Relaxed structures: Al3Mn on amorphous ZrO2

The learned potential PET-MAD made the oxide and the electrode by melting and quenching. DFT then relaxed the atoms toward forces of 0.1 eV/Å.

A periodic stack of oxide and electrode (Al59Mn19O84Zr42), relaxed in r2SCAN:
204
Lattice="10.5 0 0 0 10.5 0 0 0 26.4263" pbc="T T T"
Zr 2.796 2.549 0.028
Zr 0.63 5.916 0.251
Zr 8.988 9.349 0.519
O 7.609 7.661 0.554
Zr 9.577 2.357 0.743
Zr 6.315 1.007 0.854
O 4.743 2.655 1.135
O 0.02 4.167 1.084
O 4.599 8.147 1.098
O 10.245 7.717 1.166
O 10.245 0.372 1.256
O 3.029 0.554 1.287
O 7.514 2.773 1.304
Zr 6.163 4.323 1.572
O 4.433 5.639 1.657
O 7.272 9.838 1.656
O 2.128 2.728 2.028
O 2.141 8.8 2.043
O 1.664 5.99 2.14
Zr 6.58 7.933 2.24
Zr 1.369 0.165 2.477
O 7.162 5.856 2.568
Zr 3.411 7.195 2.602
O 5.513 0.862 2.869
O 9.984 2.438 2.973
Zr 3.926 2.287 3.125
Zr 0.868 4.007 3.129
Zr 0.383 7.501 3.124
O 10.027 5.585 3.426
O 5.471 3.717 3.494
O 8.082 8.068 3.64
O 5.08 7.631 3.697
O 0.165 9.526 3.716
O 8.252 0.545 4.133
O 2.434 0.917 4.074
O 2.787 3.967 4.179
O 2.11 7.363 4.243
Zr 8.274 6.053 4.337
Zr 6.261 0.547 4.761
O 8.11 4.068 4.794
Zr 9.136 2.256 4.937
O 4.614 1.911 5.147
O 0.48 3.337 5.187
O 10.031 7.443 5.168
Zr 9.166 9.412 5.2
O 4.674 9.74 5.3
Zr 6.007 3.826 5.42
O 6.477 5.955 5.453
O 7.088 2.103 5.808
O 7.129 9.338 5.814
Zr 3.154 0.346 5.894
Zr 5.358 7.707 5.852
Zr 2.324 3.768 6.101
Zr 1.602 7.389 6.221
O 9.74 0.684 6.285
O 3.618 7.19 6.353
O 4.421 4.299 6.728
O 1.867 9.435 6.654
O 1.527 5.425 6.952
O 2.602 1.996 7.057
Al 7.168 9.269 7.647
Al 9.546 0.426 8.117
Al 9.814 8.076 8.332
Al 4.649 4.971 8.424
Al 1.775 9.34 8.527
Al 1.18 5.888 8.723
Al 3.239 1.606 8.759
Al 4.704 9.708 8.785
Al 6.295 7.053 8.858
Al 8.861 2.872 9.236
Al 8.954 5.656 9.159
Al 6.886 0.96 9.289
Al 3.59 7.234 9.577
Al 1.072 1.286 10.137
Al 8.088 9.128 10.119
Al 4.91 2.936 10.176
Mn 0.009 9.665 10.163
Al 0.556 3.893 10.462
Al 7.041 4.415 10.553
Al 2.839 5.049 10.806
Mn 5.509 8.451 10.842
Al 0.952 7.591 11.031
Al 2.987 9.416 11.03
Al 9.184 0.848 11.185
Al 7.493 6.917 11.28
Al 5.136 0.517 11.408
Mn 7.112 2.127 11.5
Al 2.774 2.693 11.957
Al 9.662 5.807 12.079
Al 5.28 6.177 12.099
Mn 3.072 7.102 12.201
Mn 0.891 10.196 12.204
Al 9.168 3.262 12.345
Al 7.015 9.656 12.533
Al 9.512 8.591 12.637
Mn 0.711 1.629 12.931
Al 5.385 3.16 12.907
Mn 1.03 4.288 12.941
Mn 7.356 4.91 13.003
Al 4.622 8.811 13.136
Al 3.11 0.497 13.394
Mn 2.042 8.697 13.382
Al 3.381 5.025 13.529
Al 8.523 0.995 13.674
Mn 5.717 0.749 13.929
Al 0.926 6.546 13.9
Al 7.19 7.27 13.961
Mn 3.42 2.743 14.383
Mn 7.334 2.986 14.378
Mn 8.979 5.245 14.458
Al 10.168 3.176 14.719
Al 0.126 9.802 14.725
Mn 7.991 9.393 14.861
Al 4.357 7.024 15.011
Mn 5.829 9.341 15.19
Al 1.578 1.357 15.312
Mn 2.843 9.141 15.298
Al 6.538 5.128 15.353
Mn 5.415 2.831 15.499
Al 1.867 4.435 15.469
Al 9.363 7.454 15.495
Al 4.183 0.644 15.895
Mn 9.579 1.208 15.901
Mn 4.252 4.671 15.974
Al 7.114 0.968 16.064
Al 8.376 3.333 16.624
Al 2.151 7.019 16.601
Al 10.374 5.28 16.845
Al 6.947 7.908 16.854
Al 3.164 2.816 17.08
Al 4.321 8.639 17.242
Al 9.082 9.756 17.225
Al 1.421 9.945 17.235
Al 0.504 2.561 17.407
Al 5.893 3.769 17.661
Al 8.01 5.721 17.872
Al 4.197 6.01 17.961
Al 0 7.639 18.006
O 5.98 3.48 19.403
O 4.029 5.592 19.759
O 7.861 5.567 19.779
O 0.32 7.581 19.867
O 4.94 0.347 19.979
Zr 0.253 9.773 20.034
O 3.01 2.34 20.19
Zr 6.01 6.628 20.227
O 1.305 5.174 20.325
O 7.622 1.543 20.382
Zr 9.877 5.812 20.436
O 6.643 8.442 20.392
O 9.702 3.7 20.589
Zr 2.53 6.931 20.616
O 2.267 9.092 20.553
O 0.921 1.037 20.728
Zr 4.447 3.641 20.741
Zr 7.669 3.411 20.781
Zr 3.199 0.372 20.908
Zr 6.624 10.399 20.938
Zr 1.196 3.143 21.084
O 8.996 9.63 21.066
O 4.456 7.345 21.5
O 6.013 4.872 21.667
O 2.905 4.143 21.954
O 5.215 2.538 22.333
O 9.52 6.108 22.33
O 4.936 10.11 22.461
O 2.11 6.737 22.55
O 2.69 1.02 22.803
O 8.053 3.285 22.825
O 7.364 0.32 22.955
Zr 8.93 9.448 23.033
O 0.66 3.586 23.068
O 0.565 9.212 23.053
Zr 5.095 8.168 23.201
O 7.19 8.164 23.234
O 9.76 0.737 23.799
Zr 5.781 4.193 23.765
Zr 2.393 4.63 23.812
Zr 4.612 1.169 23.936
Zr 9.434 4.761 23.9
O 7.385 5.39 23.978
O 4.247 5.628 23.986
Zr 1.579 7.872 24.143
Zr 8.078 1.784 24.238
O 3.422 8.769 24.228
Zr 1.224 0.583 24.25
O 3.7 3.08 24.479
O 0.855 5.871 24.552
O 6.17 2.329 24.786
O 9.033 8.684 25.042
Zr 7.601 7.103 25.052
O 5.568 7.466 25.125
O 3.088 0.825 25.263
O 9.115 3.2 25.289
O 9.247 5.919 25.623
O 1.319 9.547 25.559
O 0.921 2.003 25.84
O 5.264 0.013 25.867
O 5.861 4.847 26.05
O 2.523 4.638 26.072
Zr 4.268 6.191 26.097
O 2.435 7.27 26.11
O 8.182 0.783 26.158
Zr 3.306 9.475 26.416

A periodic stack of oxide and electrode (Al59Mn19O84Zr42), relaxed in r2SCAN:
204
Lattice="10.5 0 0 0 10.5 0 0 0 26.5867" pbc="T T T"
O 8.253 6.915 0.004
O 5.693 9.618 0.022
O 5.5 6.827 0.131
Zr 7.013 0.729 0.316
Zr 1.915 3.208 0.455
O 2.623 1.299 0.726
Zr 6.816 5.487 0.652
Zr 9.13 3.124 0.959
O 5.171 1.21 1.187
O 0.194 1.952 1.219
Zr 9.123 8.652 1.231
O 0.341 4.46 1.327
O 3.011 6.601 1.333
O 0.076 7.031 1.638
Zr 2.056 8.444 1.742
O 7.408 2.452 1.877
O 0.364 9.575 1.946
O 8.351 0.068 1.994
O 3.168 3.539 1.985
O 8.412 4.908 1.978
O 5.708 4.899 2.304
O 3.415 9.832 2.385
Zr 3.785 1.532 2.618
O 7.935 7.805 2.57
Zr 3.715 5.399 2.844
Zr 0.05 0.796 2.967
Zr 10.264 5.596 3.072
O 1.811 1.594 3.466
Zr 7.147 3.94 3.505
Zr 7.218 0.946 3.57
O 5.47 2.39 3.612
O 5.947 9.753 3.59
O 2.244 7.985 3.729
O 9.147 1.967 3.785
O 1.634 5.178 3.826
O 4.641 6.945 3.775
Zr 4.098 9.049 4.323
Zr 7.167 8.224 4.369
O 9.108 4.49 4.465
O 10.086 7.094 4.517
O 3.914 0.749 4.648
O 3.996 4.434 4.758
O 7.054 6.021 4.82
O 8.213 9.978 4.755
O 0.336 10.47 4.959
O 7.187 2.416 5.245
Zr 2.064 0.97 5.49
Zr 1.417 7.479 5.54
Zr 5.149 2.708 5.695
O 0.722 2.791 5.683
Zr 2.042 4.409 5.732
O 5.467 8.194 5.671
Zr 5.1 6.142 5.753
Zr 9.208 2.595 5.902
O 2.736 9.325 5.913
Zr 8.962 5.92 6.048
O 3.01 6.346 6.121
O 8.207 7.932 6.278
O 0.522 5.652 6.401
Zr 9.436 9.707 6.417
O 3.071 2.703 6.509
O 5.711 4.411 6.776
O 0.631 8.656 7.02
O 9.107 1.01 7.058
O 8.545 4.126 7.062
Al 2.205 9.487 7.729
Al 7.052 4.62 8.006
Al 7.469 7.437 7.994
Al 2.791 1.735 8.144
Al 5.277 0.891 8.258
Al 5.467 8.844 8.952
Al 3.2 7.421 9.333
Al 9.286 8.516 9.484
Al 3.696 4.402 9.69
Al 6.391 2.817 9.815
Al 5.707 6.194 9.988
Mn 4.03 2.13 10.154
Al 1.383 5.64 10.332
Al 2.977 10.254 10.251
Al 1.473 2.503 10.373
Al 0.255 10.471 10.516
Al 8.002 0.047 10.752
Al 5.385 0.215 11.137
Al 7.141 8.084 11.107
Al 9.353 2.343 11.181
Al 9.468 6.551 11.297
Mn 4.565 8.354 11.332
Al 1.646 8.089 11.516
Al 7.841 4.337 11.697
Al 3.721 6.153 11.85
Mn 6.981 1.912 12.048
Al 4.985 3.577 12.011
Mn 0.149 4.348 11.985
Mn 2.378 3.953 12.141
Al 3.242 1.5 12.306
Mn 6.182 6.064 12.57
Mn 3.439 9.575 12.702
Mn 1.286 10.077 12.776
Mn 7.022 9.66 13.03
Al 9.247 0.453 13.146
Al 0.821 2.025 13.151
Mn 7.555 7.639 13.561
Mn 5.113 0.075 13.728
Mn 9.008 2.984 13.747
Al 9.081 5.549 13.72
Al 1.95 5.775 13.734
Al 5.011 7.935 13.732
Al 9.966 8.442 13.67
Mn 4.567 5.142 13.855
Al 6.725 3.807 14.01
Mn 4.842 2.21 14.186
Mn 2.929 3.191 14.197
Al 7.213 1.235 14.493
Al 2.072 8.449 14.477
Al 2.74 0.537 14.685
Al 0.509 3.931 14.771
Al 6.43 6.172 15.282
Mn 8.688 7.223 15.508
Al 6.712 9.048 15.537
Al 3.795 6.606 15.57
Al 9.409 1.965 15.832
Al 0.475 6.543 15.918
Mn 4.124 9.026 15.912
Al 4.693 3.861 16.021
Mn 2.33 4.801 16.11
Al 5.028 0.926 16.18
Al 8.659 4.745 16.238
Mn 6.958 2.799 16.413
Al 2.188 2.451 16.487
Al 9.698 9.174 16.582
Al 2.07 9.819 17.12
Al 7.55 0.545 17.482
Al 2.482 7.198 17.645
Al 5.359 7.431 17.556
Al 0.615 4.358 17.756
Al 6.436 4.917 17.788
Al 7.959 7.149 17.792
Al 0.113 0.998 17.886
Al 3.702 4.885 18.211
Al 4.554 9.923 18.231
Al 8.65 3.041 18.329
Al 5.59 2.235 18.431
Al 2.81 1.377 18.747
O 8.5 8.013 19.252
O 0.755 4.871 19.484
O 4.779 9.314 19.907
O 3.481 4.488 20.02
O 5.741 2.757 20.181
O 8.619 3.249 20.164
Zr 6.861 9.177 20.187
Zr 2.26 6.112 20.484
O 1.379 8.017 20.624
Zr 9.861 8.118 20.706
O 8.878 9.895 20.895
Zr 3.871 2.765 21.087
Zr 10.421 3.92 21.069
O 9.495 6.184 21.155
Zr 3.125 9.237 21.23
O 3.735 7.048 21.44
O 6.837 7.706 21.549
O 6.635 0.229 21.609
O 0.859 2.304 21.69
Zr 7.172 3.153 21.672
O 3.447 0.784 21.805
O 1.399 5.102 22.078
O 6.74 4.957 22.327
O 4.612 9.09 22.532
O 5.441 2.471 22.732
O 9.185 4.07 22.805
Zr 5.304 7.095 22.823
O 9.469 8.319 22.836
O 1.637 9.634 22.789
Zr 8.457 10.351 22.805
Zr 8.525 6.102 22.905
O 3.069 3.145 22.99
O 8.008 1.865 23.088
Zr 5.293 0.383 23.232
Zr 1.758 1.225 23.208
O 10.19 0.687 23.796
Zr 2.181 4.731 23.944
O 6.919 9.73 23.975
O 4.229 5.388 24.114
O 7.072 6.872 24.062
O 2.259 7.015 24.104
Zr 0.68 8.194 24.066
O 10.195 6.242 24.22
O 3.351 0.568 24.424
Zr 9.462 2.616 24.362
O 0.996 2.905 24.619
Zr 5.044 3.397 24.63
O 4.838 7.97 24.626
O 5.631 1.374 25.185
Zr 6.758 8.229 25.55
O 3.426 3.385 25.678
O 9.289 4.258 25.817
Zr 3.579 6.932 25.811
O 6.406 4.155 25.86
O 1.772 5.302 25.934
O 8.478 1.862 25.993
O 0.198 8.144 25.984
Zr 3.957 0.172 26.313
Zr 10.326 6.011 26.307
O 8.19 9.553 26.263
O 2.927 8.8 26.434

A periodic stack of oxide and electrode (Al59Mn19O84Zr42), relaxed in r2SCAN:
204
Lattice="10.5 0 0 0 10.5 0 0 0 26.645" pbc="T T T"
O 2.581 2.116 0.056
O 5.145 2.46 0.099
Zr 7.143 9.447 0.145
Zr 3.528 4.06 0.184
O 5.237 5.34 0.205
O 9.203 3.172 0.337
Zr 7.316 2.167 0.36
O 1.287 8.128 0.377
O 0.494 0.769 0.795
O 9.191 8.712 0.851
O 8.324 0.515 0.995
O 2.512 5.586 1.063
O 5.763 0.252 1.243
O 7.535 5.974 1.24
O 2.96 10.283 1.229
O 10.257 5.845 1.547
O 0.959 3.33 1.735
Zr 5.541 6.681 1.704
O 4.199 8.139 1.791
O 6.811 8.369 2.014
Zr 2.117 1.59 2.159
O 7.176 3.071 2.168
Zr 2.095 8.598 2.197
O 3.621 3.463 2.267
Zr 9.387 3.812 2.354
Zr 8.868 7.154 2.402
Zr 9.722 10.445 2.419
Zr 2.026 4.788 3.006
Zr 5.125 9.678 3.011
Zr 5.42 2.438 3.129
O 10.448 8.415 3.125
O 1.314 10.421 3.113
O 3.907 0.938 3.265
O 9.7 1.973 3.252
O 2.169 6.834 3.309
O 8.491 5.275 3.489
O 5.496 6.147 3.587
O 6.374 0.737 3.811
O 0.231 4.362 4.056
O 3.405 8.989 4.077
O 1.981 2.305 4.214
O 8.839 10.078 4.217
O 8.443 7.371 4.691
O 6.043 8.865 4.708
O 5.207 3.278 4.772
O 2.853 5.015 4.938
Zr 2.434 0.156 5.013
Zr 0.099 2.416 5.187
Zr 6.36 6.894 5.179
Zr 2.632 7.143 5.246
Zr 9.397 5.484 5.33
Zr 10.169 8.809 5.338
Zr 7.268 10.35 5.429
O 0.448 6.781 5.52
O 0.418 0.478 5.598
O 8.952 3.471 5.863
O 1.704 8.871 5.89
Zr 3.459 3.237 5.984
O 3.52 1.215 6.235
O 4.521 7.16 6.245
O 7.331 5.465 6.364
O 7.027 1.41 6.553
O 1.329 3.246 6.634
O 8.71 9.269 6.697
Zr 7.096 3.292 7.039
O 5.053 3.75 7.216
Al 5.191 7.884 7.798
Al 7.675 6.041 8.106
Al 7.804 8.781 8.165
Al 1.663 3.37 8.387
Al 4.261 3.683 8.833
Al 10.393 6.032 8.796
Al 9.36 3.494 9.047
Al 3.214 0.856 9.112
Al 3.312 8.508 9.582
Al 5.899 10.046 9.62
Al 0.64 8.556 9.784
Al 7.559 1.692 9.874
Al 6.741 4.232 9.908
Al 2.654 5.847 9.94
Al 0.514 1.437 10.12
Al 5.607 6.675 10.056
Al 8.345 7.221 10.359
Mn 5.141 1.924 10.499
Mn 0.787 4.142 10.535
Al 8.758 9.881 10.47
Al 2.822 2.552 11.141
Al 9.057 4.427 11.54
Al 0.252 6.514 11.496
Al 4.588 4.479 11.618
Al 4.08 10.093 11.698
Mn 6.696 8.579 11.798
Mn 6.797 0.274 11.888
Mn 2.313 7.892 11.875
Mn 6.932 3.141 12.022
Mn 2.043 4.861 12.124
Mn 6.76 5.625 12.086
Al 8.981 1.478 12.264
Al 0.815 10.146 12.306
Al 4.624 7.473 12.394
Mn 5.018 1.923 12.58
Al 0.712 2.714 12.676
Mn 8.516 6.774 12.721
Al 8.47 9.349 13.334
Mn 3.096 3.499 13.484
Mn 2.534 9.042 13.714
Al 3.017 1.034 13.828
Al 0.228 5.282 13.939
Al 0.315 8.046 13.868
Al 5.548 9.903 13.881
Al 7.075 1.65 14.041
Al 2.94 6.287 14.014
Al 5.628 4.034 14.062
Al 8.22 4.378 14.052
Al 6.467 7.152 14.225
Mn 8.829 6.872 14.727
Al 9.473 1.855 15.335
Al 1.322 3.05 15.287
Al 1.19 0.108 15.447
Mn 4.95 1.712 15.362
Mn 3.613 4.054 15.488
Al 3.945 9.934 15.917
Mn 7.362 3.04 16.041
Mn 9.806 4.394 16.059
Al 2.054 8.087 16.095
Al 8.101 8.744 16.074
Al 1.756 5.465 16.288
Al 4.729 6.102 16.289
Al 7.5 5.508 16.389
Mn 3.148 1.812 16.498
Al 7.001 0.679 16.598
Mn 5.428 3.59 16.629
Al 10.07 6.868 16.778
Al 9.939 0.049 17.541
Al 1.123 2.233 17.856
Al 9.088 2.715 17.9
Al 4.175 8.056 17.883
Al 3.205 3.951 17.99
Al 2.231 10.251 17.989
Al 4.89 1.427 18.108
Al 0.437 4.721 18.322
Al 6.787 3.733 18.534
Al 6.593 9.36 18.503
Al 9.156 8.329 18.652
O 3.606 4.482 19.724
O 1.077 5.781 19.676
O 2.165 10.005 19.824
O 4.632 1.482 19.963
O 6.499 3.974 20.262
Zr 4.221 9.739 20.294
Zr 3.037 6.401 20.366
O 9.901 8.265 20.401
O 6.275 9.572 20.365
Zr 0.268 10.233 20.573
Zr 4.59 3.209 21.003
O 9.247 4.61 21.095
Zr 10.47 6.373 21.247
O 4.283 7.854 21.175
Zr 7.807 8.538 21.198
O 6.629 6.581 21.263
O 0.805 1.531 21.47
O 1.707 7.248 21.795
Zr 7.406 4.847 21.902
O 8.856 10.149 22.026
Zr 10.355 3.14 22.11
O 3.803 5.455 22.223
O 3.777 10.381 22.261
O 3.236 2.744 22.425
O 0.86 4.85 22.442
O 8.903 6.998 22.438
O 1.162 9.737 22.398
O 5.878 3.659 22.641
Zr 5.197 6.858 22.773
O 6.351 1.02 23.008
O 8.69 2.665 23.006
Zr 2.191 0.929 23.119
O 6.67 8.595 23.09
Zr 8.305 0.746 23.673
Zr 2.403 4.443 23.738
Zr 1.941 8.238 23.666
Zr 5.19 9.932 23.727
O 6.869 5.895 23.838
O 4.009 8.135 23.799
O 1.137 2.648 23.913
Zr 5.573 2.595 24.334
Zr 8.497 7.557 24.345
O 4.075 1.11 24.508
O 2.076 6.348 24.56
O 0.098 7.98 24.701
O 4.072 3.985 24.804
O 1.882 10.061 24.81
O 9.941 1.059 25.034
O 8.55 9.504 25.024
O 6.905 0.929 25.372
O 7.074 3.53 25.373
O 9.227 5.949 25.481
O 5.22 9.502 25.716
O 1.465 4.304 25.762
O 7.034 7.555 25.843
Zr 7.21 5.452 25.971
Zr 0.014 9.706 25.989
Zr 0.494 2.469 26.15
Zr 0.744 6.266 26.306
Zr 4.184 0.572 26.548

A periodic stack of oxide and electrode (Al59Mn19O84Zr42), relaxed in r2SCAN:
204
Lattice="10.5 0 0 0 10.5 0 0 0 25.8205" pbc="T T T"
Zr 6.427 2.218 0.117
O 8.345 3.426 0.114
Zr 7.528 5.742 0.061
Zr 7.068 9.183 0.067
O 7.892 0.507 0.183
Zr 3.832 6.859 0.158
Zr 3.698 10.317 0.324
O 1.998 6.351 0.661
O 10.085 1.654 1.156
O 0.068 4.241 1.235
O 8.023 7.682 1.183
O 10.294 9.477 1.349
O 3.227 8.631 1.406
O 2.369 0.878 1.498
O 4.845 1.534 1.515
O 5.585 9.482 1.707
O 2.756 4.068 1.841
O 10.476 6.974 1.905
O 7.606 5.029 2.023
O 4.893 6.57 1.997
O 7.163 2.221 2.15
Zr 8.953 3.248 2.174
Zr 1.303 5.377 2.406
Zr 0.586 0.584 2.52
Zr 3.398 2.468 2.687
Zr 9.122 8.176 2.851
Zr 6.261 0.545 2.975
Zr 4.261 8.258 3.126
O 8.067 9.998 3.117
Zr 6.136 5.53 3.3
O 9.745 1.856 3.621
O 2.466 6.966 3.594
O 9.933 4.431 3.705
O 1.8 1.843 3.818
O 4.724 4.056 3.836
O 7.542 7.026 3.997
O 0.043 9.648 4.03
O 4.675 1.443 4.179
O 5.586 9.412 4.314
O 1.928 4.516 4.417
O 2.976 9.421 4.434
O 10.123 7.12 4.531
O 7.224 4.363 4.711
O 4.973 6.769 4.712
O 7.179 1.438 4.792
Zr 1.392 8.154 4.816
Zr 8.822 0.315 4.947
Zr 0.53 3.037 4.966
Zr 8.874 5.601 5.148
Zr 5.789 2.937 5.296
Zr 3.393 5.479 5.399
Zr 6.599 8.019 5.816
Zr 4.283 10.414 5.812
O 8.111 9.255 5.919
O 10.172 1.364 6.047
O 2.152 7.002 6.271
O 9.97 4.416 6.352
O 4.816 4.358 6.498
O 5.222 1.547 6.725
O 7.754 6.463 6.699
O 5.205 9.021 6.8
Al 2.264 2.868 7.629
Al 0.054 1.224 7.772
Al 2.537 6.913 8.035
Al 10.119 3.845 8.058
Al 4.601 4.972 8.227
Al 2.436 0.386 8.383
Al 7.536 5.859 8.408
Al 4.937 1.548 8.49
Al 7.513 3.374 8.994
Al 8.437 0.698 9.321
Al 1.9 4.739 9.357
Al 3.341 8.851 9.5
Al 0.038 6.904 9.583
Al 8.369 8.444 9.587
Al 0.307 9.679 9.69
Al 5.662 7.033 9.751
Al 6.146 9.81 9.764
Al 1.077 2.127 10.205
Mn 6.469 1.68 10.312
Al 4.376 3.179 10.529
Al 9.933 4.503 10.648
Mn 8.304 6.335 10.757
Mn 2.158 0.071 11.059
Al 3.584 5.97 11.053
Al 4.556 0.424 11.434
Al 6.536 4.582 11.37
Al 8.618 2.439 11.481
Mn 4.359 8.389 11.558
Al 1.748 8.136 11.659
Al 6.836 8.058 11.8
Al 7.679 0.035 12.098
Al 9.472 8.306 12.15
Al 0.071 0.445 12.236
Al 1.75 4.393 12.167
Al 2.764 1.934 12.586
Al 6.226 2.204 12.72
Mn 4.237 4.125 12.892
Al 10.274 5.96 12.885
Al 4.991 6.6 13.097
Al 7.706 6.061 13.213
Mn 2.444 6.44 13.362
Al 2.697 9.823 13.392
Al 5.434 9.432 13.63
Mn 8.745 1.563 13.762
Al 0.276 2.799 13.956
Mn 6.007 4.388 14.08
Mn 0.96 7.807 14.085
Mn 2.483 3.581 14.398
Mn 4.612 1.508 14.461
Al 8.486 3.916 14.518
Al 7.955 8.397 14.569
Mn 7.218 0.335 14.758
Al 10.053 10.258 14.764
Al 3.956 5.349 15.091
Al 3.516 7.871 15.078
Mn 6.476 2.5 15.19
Al 0.926 5.355 15.23
Mn 9.098 6.165 15.222
Mn 6.158 6.695 15.175
Al 2.064 1.343 15.278
Mn 4.085 10.28 15.534
Mn 1.734 9.484 15.808
Mn 5.822 8.789 16.041
Al 8.851 1.898 16.345
Al 10.354 7.907 16.325
Al 4.24 3.002 16.395
Al 6.786 4.617 16.576
Al 5.864 0.799 16.94
Al 8.058 9.82 16.93
Al 7.726 7.175 17.026
Al 9.375 4.767 17.216
Al 4.963 6.57 17.239
Al 0.857 2.928 17.431
Al 2.73 4.928 17.396
Al 0.198 10.342 17.48
Al 3.056 0.902 17.619
Al 3.217 8.679 17.609
Mn 5.956 9.011 18.153
O 5.333 7.107 18.926
O 0.52 9.985 19.235
O 0.861 2.838 19.311
O 2.973 1.19 19.442
O 2.914 8.335 19.436
O 0.342 6.723 19.492
Zr 7.642 0.179 19.739
Zr 7.062 4.062 19.674
O 7.135 2.124 19.99
O 4.94 4.342 19.971
Zr 0.193 4.762 19.97
Zr 3.741 6.423 20.139
O 5.919 9.52 20.103
O 7.892 5.848 20.341
Zr 6.957 7.606 20.267
Zr 0.843 8.34 20.442
Zr 3.965 10.108 20.442
Zr 0.834 1.142 20.466
O 8.563 8.969 20.516
Zr 3.505 3.075 20.57
O 2.312 4.907 20.643
O 9.056 3.781 20.816
O 9.416 1.024 20.888
O 5.262 6.788 21.448
O 2.069 10.067 21.413
O 4.488 1.414 21.561
O 2.471 7.343 21.692
O 1.799 2.302 21.833
O 7.141 0.349 21.933
O 6.82 3.957 21.942
O 0.068 5.594 22.019
Zr 8.193 2.226 22.183
Zr 8.458 5.37 22.346
O 0.106 8.785 22.311
O 7.626 7.483 22.366
O 4.452 9.263 22.363
O 3.647 3.938 22.52
Zr 8.643 9.376 22.663
Zr 1.977 5.618 22.819
Zr 5.422 0.475 23.234
Zr 2.236 9.015 23.306
O 9.13 3.662 23.381
Zr 5.611 7.525 23.36
O 9.159 0.712 23.508
Zr 5.429 4.118 23.631
O 6.671 2.202 23.781
Zr 2.504 2.401 23.757
O 6.944 5.607 23.82
O 6.675 9.275 23.825
O 4.192 5.978 24.032
O 3.123 0.39 24.089
O 1.489 7.154 24.093
O 1.589 4.262 24.261
O 4.348 2.6 24.606
O 0.717 1.925 24.686
O 3.858 8.501 24.743
O 9.06 8.837 24.794
O 1.109 9.503 24.982
Zr 10.251 3.735 25.094
O 9.464 5.942 25.103
O 5.496 0.296 25.293
Zr 9.944 0.312 25.35
O 6.062 7.276 25.454
O 5.936 4.256 25.717
Zr 0.194 7.633 25.729
